Relaxed structures from a DFT study of self-trapped holes (a peroxide at charge +2) in amorphous InGaZnO4 (cooled at 3 K/ps)

They can include metastable forms and reference structures, such as a clean host or a free molecule. Learned potentials proposed many of the starting structures, and made any amorphous part.

A periodic cell (24 Ga, 24 In, 96 O and 24 Zn atoms, charge +2), relaxed in r2SCAN:
168
Lattice="12.8984 0 0 0 12.8984 0 0 0 12.8984" pbc="T T T"
Zn 5.937 8.069 0.127
O 9.727 11.952 0.104
O 1.482 2.924 0.23
Zn 3.358 6.544 0.229
Ga 7.916 12.174 0.344
O 11.361 1.394 0.367
O 4.746 2.309 0.407
O 7.731 4.228 0.359
Zn 8.071 6.209 0.384
O 12.64 7.085 0.373
O 11.567 4.065 0.599
O 4.911 9.693 0.695
O 5.88 12.306 0.7
Ga 10.916 7.66 0.844
O 7.889 1.037 1
Zn 5.864 4.631 1.19
O 9.716 6.39 1.225
Ga 0.922 12.27 1.3
O 7.651 10.616 1.433
In 12.772 2.446 1.532
O 3.991 5.085 1.53
O 6.487 6.797 1.479
Zn 10.627 0.026 1.603
In 3.12 3.128 1.636
O 12.12 11.613 1.608
O 2.717 7.709 1.666
O 1.05 5.162 1.827
In 5.853 1.186 1.879
In 8.512 2.796 1.867
O 2.42 11.407 1.893
Ga 5.905 10.762 2.046
Zn 10.867 5.027 2.177
O 10.733 8.899 2.222
Zn 2.623 9.547 2.22
In 0.705 7.234 2.322
O 0.891 0.85 2.425
Zn 9.018 9.814 2.393
O 6.56 3.156 2.631
O 3.99 1.535 2.866
Zn 3.506 6.381 2.984
O 10.142 1.27 3.098
O 11.757 6.532 3.132
O 0.656 9.206 3.15
Zn 3.341 12.574 3.085
O 9.548 3.958 3.181
O 5.256 12.073 3.157
O 12.227 3.509 3.258
In 11.812 10.422 3.269
In 6.767 7.517 3.417
O 2.121 3.29 3.516
O 5.957 9.461 3.457
Ga 0.846 4.588 3.65
O 9.813 11.201 3.713
O 8.718 8.379 3.806
O 7.143 0.914 3.87
O 1.798 6.26 4.049
Ga 10.506 7.597 3.962
O 3.18 9.606 4.148
Zn 8.91 0.065 4.166
Ga 11.03 2.494 4.225
O 4.796 6.933 4.246
Zn 0.74 0.344 4.266
Ga 6.385 2.585 4.498
O 7.145 5.81 4.514
O 4.913 3.748 4.746
In 3.388 2.253 4.826
Ga 6.053 12.497 4.813
O 2.582 0.127 4.949
Ga 4.805 9.619 4.939
O 12.81 11.471 4.889
In 8.808 4.774 5.014
Ga 5.429 5.459 5.129
O 11.104 9.042 5.118
In 1.374 9.781 5.074
O 12.355 1.445 5.273
O 10.171 6.368 5.383
In 9.06 9.955 5.361
O 7.6 11.573 5.419
O 5.287 1.21 5.633
O 10.434 3.468 5.703
O 0.302 4.814 5.651
O 4.88 11.335 5.732
O 7.534 3.222 5.804
Ga 1.388 6.365 5.835
O 9.55 0.575 6.051
O 0.661 8.053 6.153
In 11.454 12.549 6.2
Zn 11.397 5.099 6.338
Zn 0.541 2.799 6.38
Ga 3.323 12.064 6.386
O 5.177 8.777 6.543
O 2.441 2.857 6.554
Zn 9.168 2.325 6.666
O 8.063 8.677 6.665
Ga 11.943 8.736 6.784
O 2.223 10.629 6.835
O 5.326 5.511 6.97
Zn 9.106 7.143 6.957
O 10.106 10.972 7.035
O 2.69 6.178 7.06
In 8.229 12.23 7.322
O 8.537 5.382 7.353
Ga 5.263 1.261 7.537
In 6.8 4.171 7.737
In 4.326 7.275 7.742
Ga 6.629 9.118 7.699
O 3.81 0.157 7.849
In 3.388 4.21 7.828
O 10.776 7.821 7.819
O 6.91 0.747 8.126
O 12.509 2.578 8.073
O 5.093 2.988 8.12
O 12.134 12.557 8.132
O 12.695 9.781 8.161
O 8.626 2.92 8.367
O 11.433 5.134 8.355
Ga 1.641 9.903 8.433
O 7.072 10.72 8.475
O 1.563 4.585 8.913
O 5.928 7.96 8.97
O 2.678 8.374 9.041
In 11.035 10.976 9.021
Ga 12.765 4.028 9.146
Ga 12.585 1.087 9.151
Ga 11.393 6.83 9.23
In 9.302 4.725 9.275
O 9.072 12.513 9.368
O 4.023 5.742 9.455
Zn 2.948 12.833 9.553
In 1.935 6.446 9.686
In 8.155 1.481 9.782
O 7.193 4.907 9.831
O 1.324 0.888 9.934
O 2.356 10.91 9.854
Ga 8.041 11.056 9.993
O 0.035 7.255 10.065
O 9.906 6.484 10.229
O 9.438 9.903 10.251
O 11.343 1.369 10.481
In 5.918 6.515 10.498
O 3.348 2.734 10.806
O 12.411 4.137 10.93
O 11.914 11.24 10.933
O 4.365 0.139 10.973
O 6.572 2.15 11.015
O 9.045 3.257 10.961
Zn 9.127 8.067 11.015
Zn 3.722 4.55 11.137
In 3.183 9.14 11.05
Zn 0.984 11.205 11.302
Ga 4.797 1.898 11.507
Ga 7.164 3.865 11.485
O 7.169 11.661 11.476
Zn 1.738 1.786 11.572
O 2.196 5.755 11.737
Zn 12.772 8.303 11.713
In 10.899 2.947 11.825
O 7.439 7.461 11.808
O 4.439 7.605 11.771
Zn 11.861 0.099 11.865
O 5.526 4.873 11.908
Ga 5.375 11.9 11.905
O 1.383 9.415 11.99
Zn 10.462 10.489 12.075
O 10.755 8.608 12.157
O 4.418 10.361 12.368
O 0.96 12.797 12.436
In 0.439 5.017 12.698

A periodic cell (24 Ga, 24 In, 96 O and 24 Zn atoms, charge +2), relaxed in HSE06:
168
Lattice="12.8984 0 0 0 12.8984 0 0 0 12.8984" pbc="T T T"
Zn 5.955 8.108 0.094
O 9.722 11.939 0.123
Zn 3.356 6.559 0.222
O 1.482 2.905 0.256
O 7.692 4.216 0.34
O 11.348 1.405 0.365
O 4.815 2.389 0.434
Zn 8.014 6.209 0.428
O 12.636 7.085 0.382
Ga 7.917 12.17 0.361
O 11.581 4.058 0.58
O 4.912 9.722 0.668
O 5.875 12.321 0.708
Ga 10.91 7.667 0.848
O 7.893 1.026 1.035
Zn 5.772 4.429 1.062
O 9.716 6.382 1.158
Ga 0.907 12.272 1.324
In 12.754 2.446 1.527
O 3.977 5.07 1.506
O 6.501 6.907 1.48
O 7.639 10.628 1.454
Zn 10.63 0.033 1.606
In 3.092 3.129 1.649
O 12.115 11.611 1.643
O 2.691 7.704 1.668
In 8.477 2.81 1.844
O 1.03 5.157 1.829
In 5.853 1.167 1.909
O 2.396 11.405 1.922
Zn 10.847 5.035 2.138
Ga 5.896 10.76 2.054
O 10.714 8.902 2.227
In 0.689 7.224 2.327
Zn 2.59 9.539 2.252
O 0.859 0.856 2.437
Zn 9 9.821 2.426
O 6.552 3.112 2.642
O 3.97 1.533 2.843
Zn 3.498 6.37 2.968
O 10.175 1.245 3.139
O 9.516 3.975 3.118
O 11.727 6.545 3.104
Zn 3.342 12.566 3.1
O 0.637 9.192 3.173
O 5.263 12.083 3.161
O 12.227 3.49 3.259
In 11.799 10.41 3.281
In 6.751 7.529 3.419
O 2.13 3.302 3.526
O 5.938 9.47 3.472
Ga 0.836 4.579 3.647
O 9.81 11.184 3.749
O 8.707 8.385 3.829
O 7.15 0.897 3.901
O 1.778 6.252 4.036
Ga 10.491 7.601 3.965
Zn 8.925 0.064 4.194
Ga 11.074 2.451 4.245
O 4.795 6.91 4.227
O 3.164 9.607 4.173
Zn 0.734 0.329 4.276
Ga 6.389 2.57 4.509
O 7.156 5.834 4.524
O 4.927 3.741 4.745
In 3.398 2.259 4.813
Ga 6.061 12.489 4.827
Ga 4.794 9.629 4.949
O 12.794 11.46 4.903
O 2.582 0.139 4.955
In 8.81 4.763 4.954
Ga 5.443 5.453 5.115
O 11.097 9.031 5.133
In 1.363 9.784 5.085
O 12.372 1.432 5.308
O 10.16 6.346 5.36
In 9.063 9.953 5.387
O 7.596 11.561 5.455
O 5.281 1.212 5.627
O 10.422 3.461 5.665
O 0.298 4.819 5.651
O 4.865 11.345 5.728
O 7.541 3.241 5.787
Ga 1.39 6.366 5.822
O 9.558 0.567 6.084
O 0.67 8.055 6.148
In 11.453 12.541 6.222
Zn 11.382 5.082 6.333
Zn 0.573 2.804 6.395
Ga 3.318 12.076 6.391
O 2.473 2.874 6.54
O 5.18 8.787 6.547
Zn 9.159 2.336 6.653
O 8.077 8.684 6.695
Ga 11.953 8.725 6.786
O 2.213 10.645 6.837
Zn 9.109 7.131 6.937
O 5.335 5.518 6.956
O 2.719 6.187 7.014
O 10.107 10.975 7.058
In 8.227 12.227 7.341
O 8.548 5.374 7.355
Ga 5.258 1.282 7.526
In 6.81 4.192 7.719
In 4.333 7.278 7.728
Ga 6.631 9.122 7.707
O 3.815 0.17 7.847
In 3.405 4.242 7.794
O 10.804 7.779 7.796
O 6.9 0.75 8.106
O 12.568 2.571 8.096
O 5.102 3.012 8.098
O 12.125 12.558 8.145
O 12.701 9.778 8.159
O 8.614 2.927 8.361
O 11.439 5.104 8.361
Ga 1.65 9.905 8.434
O 7.078 10.716 8.495
O 1.578 4.618 8.885
O 5.918 7.954 8.958
O 2.675 8.374 9.042
In 11.049 10.967 9.023
Ga 12.613 1.077 9.161
Ga 12.794 4.032 9.151
Ga 11.403 6.806 9.219
In 9.3 4.729 9.263
O 4.018 5.756 9.437
O 9.04 12.539 9.382
Zn 2.982 12.831 9.564
In 1.94 6.457 9.693
In 8.128 1.496 9.753
O 7.198 4.923 9.813
O 2.375 10.904 9.852
O 1.339 0.852 9.955
Ga 8.046 11.065 10.007
O 0.037 7.24 10.056
O 9.913 6.48 10.206
O 9.449 9.918 10.247
O 11.384 1.381 10.489
In 5.918 6.525 10.489
O 3.355 2.724 10.856
O 9.067 3.274 10.944
O 12.447 4.131 10.934
O 11.915 11.25 10.926
O 4.386 0.164 11.007
O 6.586 2.164 11.008
Zn 9.141 8.054 11.019
In 3.186 9.151 11.044
Zn 3.707 4.555 11.098
Zn 0.986 11.205 11.299
Ga 7.185 3.882 11.447
Ga 4.823 1.921 11.536
O 7.17 11.641 11.499
Zn 1.749 1.762 11.592
O 2.19 5.758 11.733
Zn 12.771 8.284 11.712
In 10.917 2.956 11.806
O 7.433 7.458 11.776
O 4.434 7.622 11.757
Zn 11.867 0.106 11.871
O 5.52 4.865 11.857
Ga 5.383 11.904 11.918
O 1.383 9.406 11.956
Zn 10.464 10.495 12.063
O 10.758 8.613 12.162
O 4.423 10.371 12.372
O 0.952 12.781 12.459
In 0.443 5.02 12.705

A periodic cell (24 Ga, 24 In, 96 O and 24 Zn atoms, charge +1, net moment 1 μB), relaxed in r2SCAN:
168
Lattice="12.8984 0 0 0 12.8984 0 0 0 12.8984" pbc="T T T"
Zn 5.844 8.28 0.046
O 9.715 11.94 0.147
Zn 3.351 6.527 0.249
O 1.47 2.909 0.253
Ga 7.892 12.184 0.332
O 11.375 1.373 0.371
O 4.703 2.256 0.413
O 7.717 4.259 0.381
Zn 8.015 6.288 0.4
O 12.652 7.097 0.377
O 11.55 4.048 0.611
O 5.827 12.221 0.648
Ga 10.917 7.663 0.83
O 7.843 1.026 1.031
Zn 5.854 4.695 1.198
O 9.709 6.388 1.17
O 4.789 9.548 1.169
Ga 0.928 12.241 1.316
O 6.427 6.862 1.438
O 7.641 10.595 1.402
Zn 10.631 0.013 1.614
In 12.761 2.436 1.555
O 3.973 5.061 1.56
O 12.121 11.594 1.61
In 3.115 3.107 1.652
O 2.692 7.661 1.691
O 1.018 5.158 1.842
In 5.815 1.131 1.863
In 8.452 2.809 1.873
O 2.411 11.382 1.935
Zn 2.87 9.526 2.14
Ga 5.919 10.727 2.09
Zn 10.825 5.027 2.165
O 10.727 8.9 2.206
In 0.695 7.246 2.339
O 0.88 0.834 2.431
Zn 9.013 9.811 2.377
O 6.507 3.136 2.631
O 3.975 1.524 2.89
Zn 3.491 6.358 3.01
O 10.158 1.252 3.112
O 11.728 6.524 3.117
Zn 3.345 12.556 3.104
O 9.521 3.951 3.179
O 0.63 9.191 3.172
O 5.288 12.1 3.152
O 12.207 3.502 3.274
In 11.805 10.409 3.279
In 6.744 7.526 3.384
O 2.099 3.281 3.53
O 6.095 9.515 3.623
Ga 0.825 4.584 3.657
O 9.798 11.189 3.715
O 8.721 8.361 3.797
O 7.159 0.928 3.902
Ga 10.493 7.587 3.966
O 1.771 6.25 4.056
O 3.241 9.594 4.127
Zn 8.915 0.064 4.175
Ga 11.022 2.479 4.245
Zn 0.734 0.335 4.272
O 4.792 6.942 4.251
Ga 6.369 2.594 4.501
O 7.139 5.802 4.47
In 3.377 2.26 4.842
O 4.898 3.763 4.77
Ga 6.061 12.513 4.824
O 12.808 11.467 4.89
O 2.575 0.13 4.958
In 8.794 4.774 5.019
Ga 4.833 9.628 4.996
In 1.413 9.762 5.027
Ga 5.435 5.473 5.143
O 11.09 9.03 5.119
O 12.356 1.443 5.288
O 10.162 6.359 5.392
In 9.032 9.938 5.355
O 7.601 11.578 5.435
O 5.279 1.224 5.639
O 10.417 3.462 5.713
O 0.282 4.813 5.67
O 4.876 11.365 5.741
O 7.52 3.23 5.815
Ga 1.384 6.355 5.848
O 9.556 0.584 6.06
O 0.677 8.053 6.164
In 11.453 12.536 6.202
Zn 0.531 2.803 6.388
Zn 11.376 5.092 6.365
Ga 3.312 12.072 6.395
O 2.429 2.848 6.577
O 5.164 8.809 6.61
Zn 9.145 2.328 6.69
O 8.058 8.67 6.69
Ga 11.946 8.738 6.775
O 2.227 10.613 6.8
O 5.39 5.545 6.981
O 2.771 6.139 6.96
Zn 9.108 7.137 6.977
O 10.114 10.96 7.025
In 8.237 12.231 7.324
O 8.552 5.371 7.373
Ga 5.255 1.27 7.543
In 3.368 4.218 7.843
In 6.801 4.178 7.766
In 4.329 7.264 7.761
O 10.79 7.811 7.817
Ga 6.636 9.112 7.751
O 3.793 0.175 7.85
O 6.893 0.732 8.137
O 12.512 2.594 8.092
O 5.082 3 8.119
O 12.685 9.788 8.149
O 12.146 12.565 8.131
O 8.601 2.906 8.401
O 11.409 5.135 8.385
Ga 1.633 9.894 8.403
O 7.094 10.722 8.501
O 1.525 4.677 8.87
O 5.935 7.93 8.991
O 2.685 8.371 9.017
In 11.037 10.994 9.025
Ga 12.585 1.095 9.157
Ga 12.763 4.05 9.16
In 9.296 4.72 9.307
Ga 11.389 6.843 9.252
O 9.121 12.524 9.316
O 4.007 5.725 9.458
Zn 2.945 12.843 9.564
In 8.119 1.445 9.815
In 1.95 6.478 9.771
O 2.316 10.94 9.787
O 1.319 0.908 9.949
O 7.193 4.923 9.864
Ga 8.062 11.102 10.01
O 0.03 7.269 10.091
O 9.89 6.504 10.236
O 9.436 9.931 10.283
O 11.348 1.352 10.495
In 5.909 6.528 10.553
O 3.343 2.73 10.809
O 12.407 4.124 10.945
O 11.932 11.231 10.94
O 4.346 0.126 10.985
O 6.548 2.171 11.018
O 9.036 3.243 10.988
Zn 9.118 8.088 11.036
In 3.325 9.221 10.978
Zn 3.728 4.538 11.156
Zn 1.012 11.182 11.285
O 7.267 11.985 11.395
Ga 4.781 1.864 11.514
Ga 7.155 3.869 11.509
Zn 1.742 1.787 11.59
O 5.075 10.062 11.644
Zn 12.837 8.333 11.739
In 10.896 2.925 11.836
O 2.177 5.701 11.765
O 4.371 7.516 11.784
O 7.414 7.53 11.821
Ga 5.412 11.817 11.801
Zn 11.911 0.093 11.871
O 5.517 4.856 11.932
O 1.498 9.405 11.95
O 10.787 8.623 12.148
Zn 10.475 10.504 12.1
O 0.986 12.762 12.446
In 0.419 5.008 12.721

A periodic cell (24 Ga, 24 In, 96 O and 24 Zn atoms, charge +1, net moment 1 μB), relaxed in HSE06:
168
Lattice="12.8984 0 0 0 12.8984 0 0 0 12.8984" pbc="T T T"
Zn 3.308 6.561 0.234
O 9.72 11.944 0.169
O 1.478 2.9 0.272
O 7.675 4.292 0.349
Ga 7.902 12.191 0.35
O 11.379 1.387 0.372
O 4.705 2.243 0.415
Zn 8.008 6.33 0.375
O 12.643 7.099 0.381
O 11.56 4.043 0.593
O 5.823 12.215 0.675
Ga 10.916 7.681 0.834
O 7.838 1.036 1.05
Zn 5.814 4.777 1.117
O 9.706 6.403 1.127
O 4.814 9.525 1.252
Ga 0.921 12.248 1.34
O 6.423 6.903 1.411
O 7.653 10.619 1.435
In 12.76 2.44 1.55
O 3.943 5.066 1.531
Zn 10.654 0.024 1.623
In 3.128 3.104 1.646
O 12.127 11.584 1.643
O 2.648 7.667 1.694
In 8.378 2.863 1.816
O 0.984 5.161 1.843
In 5.807 1.131 1.87
O 2.4 11.388 1.959
Zn 10.81 5.032 2.125
Ga 5.946 10.755 2.128
O 10.723 8.908 2.216
Zn 2.79 9.523 2.2
In 0.666 7.237 2.348
O 0.853 0.837 2.448
Zn 9.014 9.823 2.418
O 6.481 3.112 2.637
O 3.969 1.523 2.882
Zn 3.462 6.357 2.997
O 9.486 3.956 3.094
O 11.694 6.532 3.096
Zn 3.355 12.555 3.121
O 10.236 1.189 3.18
O 0.621 9.18 3.203
O 5.299 12.113 3.179
O 12.216 3.477 3.28
In 11.8 10.402 3.298
In 6.735 7.525 3.368
O 2.126 3.303 3.519
Ga 0.823 4.572 3.649
O 6.078 9.505 3.625
O 8.709 8.362 3.81
O 9.803 11.165 3.764
O 7.177 0.919 3.933
Ga 10.475 7.588 3.97
O 1.744 6.243 4.051
Zn 8.936 0.067 4.208
O 4.8 6.912 4.211
O 3.225 9.589 4.166
Zn 0.736 0.314 4.287
Ga 11.09 2.418 4.273
Ga 6.376 2.581 4.502
O 7.153 5.814 4.456
In 3.389 2.271 4.826
O 4.915 3.756 4.776
Ga 6.076 12.518 4.848
In 8.803 4.751 4.936
O 12.795 11.453 4.912
O 2.581 0.14 4.965
Ga 4.83 9.641 5.004
Ga 5.452 5.467 5.122
O 11.081 9.01 5.138
In 1.402 9.758 5.053
O 12.391 1.425 5.338
O 10.143 6.329 5.368
In 9.037 9.936 5.386
O 7.603 11.57 5.47
O 5.279 1.228 5.638
O 10.408 3.45 5.664
O 0.276 4.811 5.676
O 4.872 11.371 5.745
O 7.532 3.253 5.791
Ga 1.381 6.346 5.843
O 9.57 0.577 6.103
O 0.682 8.046 6.168
In 11.455 12.526 6.229
Zn 0.566 2.808 6.414
Zn 11.356 5.069 6.361
Ga 3.313 12.082 6.4
O 2.464 2.866 6.561
O 5.171 8.812 6.607
Zn 9.139 2.343 6.675
O 8.071 8.673 6.713
Ga 11.952 8.721 6.78
O 2.218 10.63 6.806
O 2.791 6.144 6.926
O 5.404 5.561 6.958
Zn 9.106 7.12 6.953
O 10.116 10.962 7.054
In 8.239 12.232 7.345
O 8.56 5.366 7.387
Ga 5.251 1.291 7.535
In 6.811 4.2 7.738
In 4.333 7.266 7.74
O 3.798 0.189 7.848
In 3.382 4.241 7.818
O 10.811 7.763 7.797
Ga 6.638 9.115 7.755
O 6.884 0.738 8.122
O 12.564 2.584 8.117
O 5.095 3.026 8.094
O 12.687 9.779 8.148
O 12.139 12.562 8.149
O 8.59 2.918 8.391
O 11.407 5.102 8.392
Ga 1.635 9.894 8.402
O 7.106 10.716 8.516
O 1.531 4.698 8.845
O 5.921 7.924 8.977
O 2.68 8.367 9.007
In 11.051 10.984 9.031
Ga 12.613 1.083 9.17
Ga 12.782 4.051 9.167
Ga 11.395 6.812 9.241
In 9.284 4.725 9.305
O 9.086 12.556 9.337
O 3.998 5.73 9.436
Zn 2.975 12.83 9.572
In 8.096 1.471 9.784
In 1.951 6.482 9.764
O 2.324 10.93 9.783
O 7.186 4.93 9.852
O 1.334 0.872 9.972
Ga 8.066 11.114 10.022
O 0.029 7.25 10.078
O 9.895 6.501 10.222
O 9.451 9.952 10.272
O 11.385 1.363 10.505
In 5.896 6.53 10.532
O 3.356 2.711 10.824
O 12.431 4.12 10.949
O 11.934 11.241 10.936
O 4.376 0.111 11.001
O 6.556 2.175 11.016
O 9.05 3.259 10.979
Zn 9.137 8.094 11.016
In 3.323 9.225 10.957
Zn 3.709 4.532 11.13
Zn 1.014 11.178 11.287
O 7.265 11.928 11.438
Ga 4.795 1.849 11.524
Ga 7.145 3.881 11.479
Zn 1.759 1.772 11.606
Zn 12.833 8.313 11.731
O 5.033 10.049 11.692
In 10.909 2.929 11.821
O 2.161 5.699 11.75
O 4.355 7.512 11.761
O 7.409 7.543 11.775
Ga 5.413 11.786 11.831
Zn 11.926 0.102 11.879
O 5.501 4.862 11.893
O 1.497 9.389 11.912
Zn 10.48 10.521 12.093
O 10.782 8.637 12.154
O 0.985 12.746 12.47
In 0.417 5.01 12.725
Zn 5.84 8.326 12.868
